Relaxed surfaces of Sc3MgN (Pm-3m)

Miller indices refer to the conventional cell with roughly a = 4.5 Å. A slab's termination, or an adsorbate's site, needn't be the most stable one. Unless it was free, the lattice is the bulk crystal's, which may come from another functional.

A (100) slab with MgSc beyond the crystal's formula (Mg4N3Sc10), relaxed in r2SCAN:
17
Lattice="4.5131 0 0 0 4.5131 0 0 0 28.4393" pbc="T T F"
Mg 0 0 7.533
Sc 2.257 2.257 7.623
Sc 2.257 0 9.736
Sc 0 2.257 9.736
N 2.257 2.257 9.717
Mg 0 0 11.97
Sc 2.257 2.257 11.979
Sc 2.257 0 14.22
Sc 0 2.257 14.22
N 2.257 2.257 14.22
Mg 0 0 16.469
Sc 2.257 2.257 16.461
Sc 2.257 0 18.703
Sc 0 2.257 18.703
N 2.257 2.257 18.722
Sc 2.257 2.257 20.816
Mg 0 0 20.906

A (100) slab with Mg4Sc8 beyond the crystal's formula (Mg8N4Sc20), relaxed in r2SCAN:
32
Lattice="4.5131 0 0 0 9.0262 0 0 0 28.4393" pbc="T T F"
Sc 2.257 6.77 7.418
Mg 0 4.527 7.51
Mg 0 9.012 7.51
Sc 2.257 2.257 7.581
Sc 0 6.77 9.64
Sc 2.257 0.047 9.688
Sc 0 2.257 9.706
N 2.257 2.257 9.694
Sc 2.257 4.466 9.688
Mg 0 4.539 11.94
Mg 0 9.001 11.94
Sc 2.257 2.257 11.955
Sc 2.257 6.77 12.041
Sc 2.257 0 14.22
Sc 0 2.257 14.184
N 2.257 2.257 14.202
Sc 2.257 4.513 14.22
N 2.257 6.77 14.238
Sc 0 6.77 14.256
Sc 2.257 2.257 16.399
Mg 0 0.026 16.499
Mg 0 4.488 16.499
Sc 2.257 6.77 16.484
Sc 0 6.77 18.733
N 2.257 6.77 18.745
Sc 0 2.257 18.799
Sc 2.257 4.56 18.751
Sc 2.257 8.979 18.751
Mg 0 0.014 20.929
Mg 0 4.499 20.929
Sc 2.257 6.77 20.858
Sc 2.257 2.257 21.021

A (100) slab with Mg3Sc7 beyond the crystal's formula (Mg4NSc10), relaxed in r2SCAN:
15
Lattice="4.5131 0 0 0 4.5131 0 0 0 28.4393" pbc="T T F"
Sc 2.257 2.257 7.333
Mg 0 0 7.456
Sc 2.257 0 9.596
Sc 0 2.257 9.596
Mg 0 0 11.902
Sc 2.257 2.257 12.017
Sc 2.257 0 14.22
Sc 0 2.257 14.22
N 2.257 2.257 14.22
Sc 2.257 2.257 16.422
Mg 0 0 16.537
Sc 2.257 0 18.843
Sc 0 2.257 18.843
Mg 0 0 20.983
Sc 2.257 2.257 21.106
